Relaxed structures from a DFT study of C on N's site in BN (F-43m)

They can include metastable forms and reference structures, such as a clean host or a free molecule. Learned potentials proposed many of the starting structures, and made any amorphous part.

A periodic cell (B128CN127, charge +1), relaxed in HSE06:
256
Lattice="-7.1926 7.1926 7.1926 7.1926 -7.1926 7.1926 7.1926 7.1926 -7.1926" pbc="T T T"
B 7.191 5.395 -5.395
B 5.393 7.193 -5.394
N 8.091 4.495 -4.496
N 6.292 6.293 -4.495
B 5.393 5.395 -3.6
B 8.99 5.393 -3.596
B 7.189 7.19 -3.595
B 5.389 8.988 -3.595
N 8.09 2.7 -2.696
N 2.697 4.497 -2.698
N 6.293 4.495 -2.699
N 4.493 6.293 -2.697
N 8.09 6.292 -2.696
N 6.29 8.088 -2.695
N 4.493 9.888 -2.696
B 10.801 1.808 -1.788
B 5.401 3.589 -1.81
B 8.994 3.598 -1.798
B 3.593 5.398 -1.807
B 7.197 5.391 -1.803
B 5.39 7.193 -1.801
B 3.592 8.993 -1.801
N 0.902 0.902 -0.896
N 8.09 0.9 -0.897
N 11.691 0.902 -0.896
N 2.698 2.699 -0.897
N 6.295 2.695 -0.901
N 9.89 2.699 -0.897
N 0.902 4.498 -0.897
N 4.497 4.493 -0.901
N 8.092 4.495 -0.899
N 2.695 6.296 -0.902
N 6.291 6.292 -0.897
N 4.492 8.088 -0.897
N 2.694 9.895 -0.905
B 0.003 0.001 0.004
B 10.79 0.001 0.002
B 1.797 1.795 0.004
B 5.401 1.787 -0.007
B 8.994 1.798 0.001
B -0.001 3.599 0.002
B 3.616 3.568 -0.029
B 7.204 3.589 -0.007
B 1.787 5.41 -0.013
B 5.422 5.374 -0.029
B 3.58 7.203 -0.013
B 1.794 9.003 -0.013
B 5.391 8.991 0.002
N 0.9 -0.899 0.901
N 4.494 -0.9 0.9
N 8.091 -0.899 0.899
N 11.687 -0.898 0.899
N -0.898 0.9 0.901
N 2.697 0.899 0.901
N 6.293 0.898 0.898
N 9.89 0.9 0.899
N 0.902 2.699 0.902
N 4.497 2.695 0.897
N 8.092 2.697 0.898
N -0.9 4.496 0.9
N 2.693 4.511 0.915
N 6.295 4.493 0.897
N 0.884 6.298 0.881
N 4.479 6.297 0.915
N 2.692 8.107 0.881
N 6.291 8.088 0.902
N 0.896 9.893 0.895
N 2.696 11.688 0.899
B 3.761 5.229 1.632
B 1.777 7.213 1.743
B 3.595 -1.799 1.799
B 7.191 -1.798 1.799
B 10.787 -1.797 1.797
B 1.796 -0.003 1.801
B 5.393 -0.003 1.799
B 8.99 0 1.797
B -0.003 1.796 1.802
B 3.593 1.789 1.801
B 7.197 1.793 1.794
B 10.789 1.799 1.799
B -1.8 3.596 1.8
B 1.787 3.583 1.814
B 5.422 3.568 1.778
B 8.993 3.597 1.799
B -0.005 5.394 1.798
B 7.201 5.398 1.801
B 5.407 7.203 1.814
B -0.011 9.001 1.785
B 3.596 8.996 1.798
B 1.796 10.791 1.796
N 4.495 -2.697 2.698
N 8.092 -2.695 2.698
N 11.687 -2.696 2.697
N 2.696 -0.9 2.698
N 6.292 -0.899 2.697
N 9.888 -0.898 2.696
N 0.897 0.897 2.699
N 4.493 0.899 2.696
N 8.09 0.9 2.696
N 11.685 0.898 2.698
N -0.905 2.692 2.699
N 2.695 2.694 2.699
N 6.291 2.699 2.696
N 9.889 2.698 2.697
N -2.698 4.496 2.698
N 0.884 4.478 2.702
N 4.479 4.511 2.701
N 8.091 4.497 2.696
N -0.899 6.294 2.698
N 6.296 6.296 2.699
N -2.698 8.092 2.697
N 0.885 8.106 2.707
N 4.513 8.107 2.702
N -0.901 9.892 2.696
N 2.696 9.889 2.698
C 2.549 6.441 2.845
B 3.597 -3.594 3.598
B 7.195 -3.592 3.597
B 5.393 -1.797 3.597
B 8.989 -1.796 3.594
B 3.593 -0.003 3.598
B 7.189 0.001 3.594
B 10.786 0.001 3.594
B 1.791 1.79 3.602
B 5.39 1.795 3.597
B 8.989 1.801 3.594
B -3.598 3.597 3.597
B -0.012 3.583 3.6
B 3.58 3.583 3.606
B 7.195 3.6 3.597
B 1.777 5.34 3.617
B -1.801 5.393 3.598
B 5.407 5.41 3.606
B -3.596 7.193 3.596
B -0.011 7.194 3.598
B 3.65 7.213 3.617
B -1.8 8.991 3.592
B 1.796 9.001 3.598
B 0 10.791 3.593
N 4.499 -4.492 4.498
N 8.095 -4.492 4.498
N 2.697 -2.697 4.496
N 6.295 -2.695 4.496
N 4.493 -0.899 4.494
N 8.09 -0.897 4.493
N 2.694 0.897 4.497
N 6.29 0.902 4.492
N 9.887 0.901 4.493
N 0.894 2.69 4.5
N 4.492 2.699 4.492
N 8.089 2.701 4.492
N -0.903 4.491 4.498
N 2.692 4.478 4.51
N 6.291 4.498 4.492
N -2.698 6.293 4.496
N 0.885 6.303 4.509
N 4.513 6.298 4.51
N -4.494 8.093 4.497
N -0.902 8.093 4.496
N 2.687 8.106 4.509
N -2.697 9.89 4.494
B 7.197 -5.39 5.399
B 5.397 -3.592 5.397
B 8.99 -3.592 5.392
B 3.596 -1.798 5.395
B 7.189 -1.794 5.392
B 1.796 -0.002 5.397
B 5.389 0.001 5.391
B 8.984 0.006 5.387
B -0.005 1.793 5.399
B 3.592 1.796 5.397
B 7.188 1.802 5.39
B -1.803 3.593 5.397
B 1.794 3.583 5.406
B 5.391 3.599 5.395
B 8.989 3.601 5.391
B -3.597 5.394 5.395
B -0.011 5.382 5.405
B 3.596 5.394 5.399
B 7.195 5.398 5.397
B -5.393 7.194 5.397
B -1.8 7.189 5.394
B 1.796 7.194 5.405
B 5.407 7.197 5.406
B -3.593 8.986 5.39
B 0.002 8.989 5.392
N 6.296 -4.492 6.297
N 4.495 -2.696 6.295
N 2.696 -0.9 6.295
N 6.288 -0.897 6.288
N 0.896 0.896 6.297
N 4.493 0.9 6.292
N 8.087 0.904 6.287
N -0.903 2.694 6.297
N 2.694 2.692 6.299
N 6.29 2.7 6.29
N -2.699 4.495 6.295
N 0.896 4.491 6.297
N 4.494 4.496 6.294
N 8.09 4.498 6.292
N -4.495 6.294 6.295
N -0.901 6.293 6.295
N 2.696 6.294 6.293
N 6.299 6.296 6.299
N -2.697 8.09 6.293
B 5.397 -5.392 7.197
B 3.599 -3.594 7.195
B 1.801 -1.798 7.194
B 5.392 -1.796 7.192
B 0.002 0 7.196
B 3.595 0 7.193
B 7.18 0.004 7.18
B 1.797 1.795 7.197
B 5.39 1.801 7.189
B -3.599 3.598 7.192
B -0.004 3.593 7.197
B 3.594 3.596 7.194
B 7.189 3.601 7.189
B -5.395 5.395 7.193
B -1.801 5.391 7.195
B 1.796 5.393 7.195
B 5.395 5.396 7.194
B -3.597 7.189 7.194
B 0 7.189 7.194
N 4.495 -4.494 8.093
N 2.697 -2.696 8.092
N 0.899 -0.9 8.093
N 4.495 -0.898 8.092
N 2.696 0.898 8.094
N 6.29 0.902 8.088
N -2.699 2.698 8.093
N 0.898 2.696 8.094
N 4.493 2.698 8.091
N -0.901 4.495 8.093
N 2.696 4.496 8.091
N 6.292 4.497 8.091
B 3.597 -1.797 8.992
B 1.8 0.001 8.993
B 5.392 0.001 8.989
B 0.002 1.801 8.995
B 3.595 1.799 8.991
B -1.798 3.598 8.993
B 1.797 3.597 8.991
B 5.391 3.599 8.988
N 2.697 -0.898 9.891
N 0.9 0.901 9.892
N -0.894 2.703 9.892
N 2.697 2.698 9.89
B 1.8 -1.796 10.79
B 0.007 0.006 10.795
B -1.786 1.81 10.793
B 1.8 1.801 10.79
B 3.595 3.597 10.786
N 2.696 -2.695 11.687
N 0.9 -0.897 11.69
N -0.893 0.904 11.692

A periodic cell (B128CN127, net moment 1 μB), relaxed in HSE06:
256
Lattice="-7.1926 7.1926 7.1926 7.1926 -7.1926 7.1926 7.1926 7.1926 -7.1926" pbc="T T T"
B 7.192 5.394 -5.394
B 5.393 7.192 -5.394
N 4.494 4.496 -4.495
N 8.091 4.495 -4.495
N 6.292 6.293 -4.495
B 3.595 3.597 -3.597
B 7.192 3.596 -3.597
B 5.393 5.395 -3.597
B 8.99 5.394 -3.596
B 7.191 7.192 -3.596
B 5.391 8.989 -3.597
N 4.495 2.698 -2.697
N 8.09 2.699 -2.696
N 2.697 4.497 -2.697
N 6.292 4.496 -2.697
N 4.494 6.294 -2.697
N 8.09 6.293 -2.696
N 6.291 8.09 -2.696
N 4.494 9.89 -2.698
B 10.792 1.802 -1.795
B 5.395 3.595 -1.8
B 8.991 3.596 -1.798
B 3.593 5.397 -1.8
B 7.193 5.394 -1.799
B 5.392 7.194 -1.799
B 3.595 8.993 -1.8
N 0.9 0.9 -0.897
N 4.495 0.9 -0.898
N 8.09 0.9 -0.898
N 11.69 0.901 -0.896
N 2.697 2.698 -0.898
N 6.292 2.698 -0.898
N 9.889 2.7 -0.896
N 4.494 4.496 -0.898
N 8.091 4.496 -0.898
N 2.695 6.295 -0.901
N 6.292 6.294 -0.898
N 4.495 8.092 -0.9
N 2.696 9.896 -0.905
N 0.899 11.689 -0.899
B 0.002 0 0.003
B 3.595 0 0.001
B 7.192 0 0
B 10.789 0 -0.001
B 1.797 1.797 0.002
B 5.395 1.796 -0.001
B 8.991 1.798 0
B -0.002 3.597 0.001
B 3.6 3.589 -0.008
B 7.195 3.595 -0.001
B 1.79 5.402 -0.004
B 5.402 5.391 -0.008
B 3.589 7.201 -0.004
B 1.798 8.998 -0.008
B -0.001 10.79 0
N 0.9 -0.899 0.901
N 4.494 -0.899 0.9
N 8.091 -0.898 0.899
N 11.687 -0.899 0.899
N -0.899 0.899 0.9
N 2.697 0.899 0.9
N 6.292 0.9 0.9
N 9.889 0.899 0.899
N 0.898 2.696 0.899
N 4.494 2.699 0.9
N 8.091 2.698 0.9
N 2.692 4.499 0.903
N 6.292 4.496 0.9
N 0.883 6.296 0.88
N 4.491 6.299 0.903
N 2.694 8.108 0.88
N 0.897 9.893 0.897
N -0.9 11.689 0.9
B 3.65 5.341 1.745
B 3.595 -1.799 1.799
B 7.192 -1.797 1.798
B 10.788 -1.797 1.798
B 1.797 -0.001 1.8
B 5.393 0 1.799
B 8.99 0 1.797
B -0.003 1.797 1.799
B 3.593 1.797 1.801
B 7.193 1.797 1.797
B 10.788 1.798 1.798
B 1.79 3.592 1.805
B 5.402 3.589 1.794
B 8.991 3.597 1.799
B 0 5.394 1.797
B 7.194 5.397 1.801
B -1.798 7.193 1.798
B 1.791 7.199 1.763
B 5.398 7.201 1.806
B -0.004 8.994 1.795
B 3.597 8.991 1.797
B -1.8 10.79 1.798
B 1.798 10.788 1.798
N 4.495 -2.697 2.697
N 8.093 -2.695 2.697
N 2.696 -0.899 2.698
N 6.292 -0.898 2.697
N 9.889 -0.898 2.697
N 0.898 0.898 2.698
N 4.494 0.899 2.697
N 8.09 0.9 2.697
N 11.686 0.898 2.697
N -0.905 2.692 2.698
N 2.695 2.696 2.699
N 6.292 2.698 2.698
N 9.889 2.698 2.697
N -2.698 4.496 2.697
N 0.883 4.477 2.7
N 4.491 4.499 2.702
N 8.091 4.497 2.697
N -0.899 6.293 2.697
N 6.295 6.295 2.699
N -2.697 8.092 2.698
N 0.888 8.102 2.698
N 4.514 8.108 2.7
N -0.902 9.893 2.698
N 2.697 9.889 2.697
C 2.644 6.346 2.75
B 3.596 -3.597 3.596
B 7.194 -3.593 3.596
B 5.393 -1.798 3.596
B 8.99 -1.796 3.596
B 3.594 -0.001 3.597
B 7.191 0.001 3.596
B 10.787 0.001 3.596
B 1.795 1.796 3.599
B 5.392 1.797 3.597
B 8.99 1.8 3.596
B -3.597 3.597 3.596
B -0.008 3.589 3.596
B 3.589 3.592 3.604
B 7.193 3.598 3.597
B -1.798 5.394 3.596
B 1.791 5.359 3.603
B 5.398 5.402 3.604
B -3.596 7.193 3.597
B 0.002 7.192 3.595
B 3.631 7.199 3.603
B -1.798 8.991 3.596
B 1.799 8.989 3.595
N 4.497 -4.492 4.497
N 8.093 -4.494 4.496
N 2.696 -2.697 4.496
N 6.293 -2.696 4.495
N 4.493 -0.899 4.494
N 8.09 -0.898 4.494
N 2.696 0.898 4.497
N 6.291 0.9 4.494
N 9.888 0.9 4.494
N 0.896 2.692 4.498
N 4.495 2.696 4.496
N 8.091 2.699 4.494
N -0.902 4.493 4.497
N 2.694 4.477 4.512
N 6.294 4.495 4.496
N -2.697 6.294 4.496
N 0.888 6.294 4.506
N 4.514 6.296 4.512
N -4.495 8.093 4.496
N -0.901 8.093 4.496
N 2.696 8.102 4.506
B 7.194 -5.393 5.396
B 5.394 -3.595 5.395
B 8.989 -3.595 5.394
B 3.595 -1.799 5.395
B 7.19 -1.797 5.393
B 1.797 -0.001 5.396
B 5.391 0 5.392
B 8.987 0.003 5.392
B -0.002 1.797 5.396
B 3.595 1.797 5.397
B 7.191 1.8 5.393
B -1.8 3.596 5.395
B 1.798 3.589 5.402
B 5.394 3.597 5.396
B 8.991 3.599 5.392
B -3.596 5.395 5.395
B -0.004 5.392 5.398
B 3.597 5.394 5.394
B 7.194 5.396 5.397
B -5.394 7.193 5.396
B -1.798 7.192 5.395
B 1.799 7.192 5.392
B 5.402 7.192 5.402
B -3.596 8.99 5.394
B 0.001 8.99 5.394
N 6.294 -4.495 6.294
N 4.494 -2.697 6.294
N 8.091 -2.697 6.292
N 2.696 -0.899 6.294
N 6.287 -0.898 6.288
N 0.898 0.897 6.295
N 4.494 0.899 6.293
N 8.088 0.902 6.289
N -0.9 2.697 6.294
N 2.696 2.692 6.299
N 6.292 2.698 6.293
N -2.698 4.497 6.294
N 0.897 4.493 6.296
N 4.496 4.494 6.296
N -4.495 6.294 6.294
N -0.902 6.294 6.296
N 2.697 6.293 6.293
N 6.299 6.294 6.299
B 5.394 -5.394 7.194
B 3.596 -3.595 7.194
B 1.798 -1.798 7.194
B 5.393 -1.798 7.192
B 0 0.001 7.194
B 3.596 0 7.194
B 7.185 0 7.185
B -1.799 1.8 7.193
B 1.798 1.796 7.196
B 5.393 1.799 7.192
B -3.597 3.598 7.192
B -0.001 3.596 7.194
B 3.596 3.596 7.194
B -5.394 5.395 7.194
B -1.8 5.395 7.194
B 1.798 5.394 7.192
B 5.395 5.395 7.194
N 4.494 -4.495 8.092
N 2.696 -2.696 8.093
N 6.291 -2.698 8.091
N 0.898 -0.899 8.093
N 4.495 -0.899 8.092
N -0.898 0.9 8.092
N 2.697 0.898 8.094
N 6.29 0.901 8.09
N -2.697 2.7 8.091
N 0.899 2.697 8.093
N 4.495 2.697 8.093
N -4.496 4.496 8.092
N -0.9 4.497 8.092
N 2.697 4.496 8.092
B 5.393 -3.597 8.991
B 3.597 -1.797 8.992
B 1.799 0.001 8.993
B 0.001 1.801 8.992
B 3.596 1.798 8.992
B -1.798 3.598 8.991
B 1.798 3.597 8.991
N 2.697 -0.898 9.891
N 0.9 0.9 9.891
N -0.894 2.703 9.891
N 2.697 2.698 9.891
B 1.799 -1.796 10.79
B 0.002 0.003 10.792
B -1.791 1.806 10.789
B 1.798 1.8 10.79
N 2.697 -2.695 11.687
N 0.9 -0.898 11.689
N -0.895 0.902 11.691

A periodic cell (B128CN127, charge -1), relaxed in HSE06:
256
Lattice="-7.1926 7.1926 7.1926 7.1926 -7.1926 7.1926 7.1926 7.1926 -7.1926" pbc="T T T"
B 7.192 7.191 -7.192
B 7.193 5.394 -5.393
N 4.493 4.497 -4.494
N 8.091 4.496 -4.494
N 6.293 6.294 -4.495
B 3.595 3.597 -3.595
B 7.191 3.597 -3.594
B 5.393 5.396 -3.595
B 3.595 7.193 -3.595
N 4.493 2.698 -2.696
N 8.088 2.702 -2.694
N 2.696 4.496 -2.697
N 6.292 4.498 -2.696
N 4.495 6.295 -2.697
N 2.697 8.092 -2.697
B 3.594 1.798 -1.798
B 7.191 1.8 -1.796
B 10.782 1.798 -1.798
B 5.392 3.599 -1.796
B 8.988 3.597 -1.797
B 3.594 5.396 -1.794
B 7.192 5.397 -1.798
B 1.799 7.192 -1.794
B 5.395 7.195 -1.798
B 3.598 8.992 -1.798
B 1.8 10.79 -1.798
N 4.493 0.9 -0.898
N 8.088 0.902 -0.895
N 11.687 0.9 -0.897
N 2.695 2.693 -0.904
N 6.291 2.7 -0.897
N 9.888 2.703 -0.894
N 4.495 4.496 -0.901
N 8.091 4.498 -0.898
N 2.697 6.294 -0.899
N 6.298 6.295 -0.904
N 4.498 8.095 -0.903
N 2.698 9.895 -0.904
N 0.9 11.688 -0.898
B 3.595 0.002 0.001
B 7.191 0.002 0
B 1.795 1.799 -0.001
B 5.392 1.801 0.003
B 8.988 1.8 0
B 12.584 1.796 -0.002
B 3.59 3.597 0
B 7.19 3.599 0.003
B 10.786 3.597 0.001
B 1.796 5.394 0.007
B 5.394 5.401 0
B -0.001 7.187 0
B 3.597 7.194 0.007
B 1.803 8.991 0
B 0.002 10.787 0.003
N 0.9 -0.899 0.901
N 4.493 -0.898 0.901
N 8.091 -0.898 0.9
N 11.687 -0.9 0.9
N 2.696 0.899 0.899
N 6.292 0.9 0.901
N 9.888 0.899 0.9
N 13.485 0.898 0.899
N 0.895 2.694 0.896
N 4.495 2.696 0.899
N 8.091 2.699 0.901
N 11.685 2.697 0.899
N 2.696 4.481 0.884
N 6.295 4.496 0.899
N 0.883 6.293 0.884
N 4.51 6.295 0.884
N 2.697 8.107 0.884
N 0.898 9.892 0.899
N -0.899 11.688 0.901
B 3.595 -1.798 1.799
B 7.193 -1.797 1.797
B 10.788 -1.798 1.798
B 1.798 0.001 1.799
B 5.393 0.002 1.799
B 8.99 0 1.798
B 12.586 -0.001 1.797
B -0.002 1.799 1.796
B 3.594 1.803 1.8
B 7.192 1.798 1.801
B 10.787 1.798 1.797
B 1.796 3.604 1.797
B 5.394 3.597 1.804
B 8.989 3.597 1.799
B 0.006 5.394 1.797
B 3.591 5.4 1.803
B 7.188 5.396 1.8
B -1.795 7.192 1.8
B 1.802 7.188 1.803
B 5.387 7.194 1.797
B -0.001 8.991 1.804
B 3.597 8.984 1.797
B -1.799 10.79 1.801
B 1.799 10.785 1.8
N 4.495 -2.697 2.697
N 8.092 -2.695 2.697
N 2.697 -0.899 2.698
N 6.293 -0.899 2.698
N 9.889 -0.899 2.698
N 0.898 0.899 2.697
N 4.495 0.899 2.698
N 8.092 0.898 2.698
N 11.686 0.898 2.697
N -0.905 2.693 2.696
N 2.697 2.698 2.698
N 6.298 2.693 2.699
N 9.889 2.698 2.698
N -2.698 4.496 2.697
N 0.883 4.481 2.697
N 4.51 4.481 2.698
N 8.091 4.496 2.698
N -0.9 6.294 2.698
C 2.697 6.294 2.698
N 6.293 6.294 2.698
N -2.698 8.092 2.698
N 0.883 8.107 2.698
N 4.51 8.107 2.697
N -0.905 9.895 2.699
N 2.697 9.89 2.698
B 7.192 -3.596 3.595
B 1.798 -1.798 3.596
B 5.393 -1.799 3.596
B 8.99 -1.798 3.597
B 0 0.002 3.596
B 3.595 0.001 3.596
B 7.193 -0.001 3.598
B -1.799 1.798 3.595
B 1.799 1.803 3.595
B 5.395 1.799 3.599
B 8.991 1.798 3.598
B -3.596 3.597 3.596
B -0.001 3.597 3.591
B 3.597 3.604 3.598
B 7.192 3.596 3.599
B -1.795 5.396 3.595
B 1.802 5.4 3.592
B 5.387 5.394 3.598
B -3.596 7.193 3.596
B 0.006 7.194 3.598
B 3.591 7.188 3.592
B 7.188 7.192 3.595
B -1.799 8.992 3.599
B 1.796 8.984 3.598
B 3.594 10.785 3.595
N 4.495 -4.493 4.496
N 2.696 -2.697 4.496
N 6.292 -2.697 4.494
N 0.9 -0.898 4.494
N 4.493 -0.899 4.494
N 8.091 -0.9 4.496
N -0.899 0.9 4.494
N 2.697 0.899 4.496
N 6.294 0.898 4.496
N -2.697 2.699 4.494
N 0.898 2.696 4.496
N 4.498 2.694 4.499
N 8.093 2.697 4.496
N -4.495 4.497 4.494
N -0.902 4.496 4.496
N 2.697 4.481 4.511
N 6.297 4.493 4.499
N -2.698 6.295 4.496
N 0.883 6.295 4.511
N 4.51 6.293 4.511
N -0.904 8.095 4.499
N 2.696 8.107 4.511
B 5.392 -3.598 5.393
B 8.988 -3.597 5.395
B 3.595 -1.799 5.394
B 7.191 -1.8 5.395
B 1.798 0.002 5.394
B 5.393 -0.002 5.395
B 0.002 1.801 5.393
B 3.598 1.799 5.396
B 7.194 1.796 5.397
B -1.797 3.599 5.393
B 1.803 3.597 5.395
B 5.395 3.595 5.396
B -3.596 5.396 5.394
B -0.001 5.401 5.395
B 3.597 5.394 5.388
B 7.192 5.393 5.396
B -1.799 7.195 5.396
B 1.796 7.194 5.388
B 5.394 7.187 5.395
N 6.291 -4.497 6.292
N 4.493 -2.697 6.293
N 8.088 -2.7 6.29
N 2.697 -0.899 6.294
N 6.288 -0.9 6.289
N 0.9 0.9 6.293
N 4.495 0.898 6.295
N 8.091 0.9 6.292
N -0.898 2.7 6.292
N 2.698 2.693 6.299
N 6.295 2.696 6.296
N -2.697 4.498 6.293
N 0.898 4.496 6.296
N 4.498 4.493 6.298
N -4.496 6.294 6.294
N -0.905 6.295 6.299
N 2.697 6.294 6.294
N 6.298 6.292 6.299
B 7.191 -3.597 7.192
B 1.796 -1.797 7.194
B 5.394 -1.8 7.192
B -0.001 0.002 7.192
B 3.597 -0.001 7.194
B -1.797 1.8 7.192
B 1.8 1.798 7.193
B 5.396 1.796 7.195
B -3.595 3.597 7.192
B 0.002 3.599 7.191
B 3.598 3.596 7.193
B -5.394 5.394 7.194
B -1.799 5.397 7.193
B 1.799 5.396 7.189
B 5.395 5.393 7.193
B 3.594 7.192 7.189
N 2.696 -2.695 8.093
N 6.289 -2.7 8.089
N 0.899 -0.898 8.092
N 4.495 -0.9 8.092
N -0.896 0.902 8.089
N 2.697 0.898 8.093
N 6.291 0.9 8.092
N -2.695 2.702 8.089
N 0.9 2.699 8.092
N 4.495 2.697 8.094
N -4.495 4.496 8.092
N -0.899 4.498 8.092
N 2.697 4.496 8.092
B 5.394 -3.597 8.989
B 3.596 -1.798 8.991
B 1.797 0 8.991
B -0.001 1.8 8.989
B 3.597 1.798 8.992
B -1.798 3.597 8.989
B 1.798 3.597 8.99
N 2.697 -0.899 9.89
N 0.899 0.899 9.889
N -0.895 2.703 9.889
N 2.697 2.698 9.89
B 1.797 -1.798 10.789
B -1.799 1.798 10.783
B 1.796 1.798 10.788
N 0.899 -0.9 11.688
N -0.898 0.9 11.688
N 2.696 0.898 11.687
N 0.898 2.697 11.686
B 1.796 0 12.587
B -0.003 1.796 12.585
N 0.898 0.898 13.486
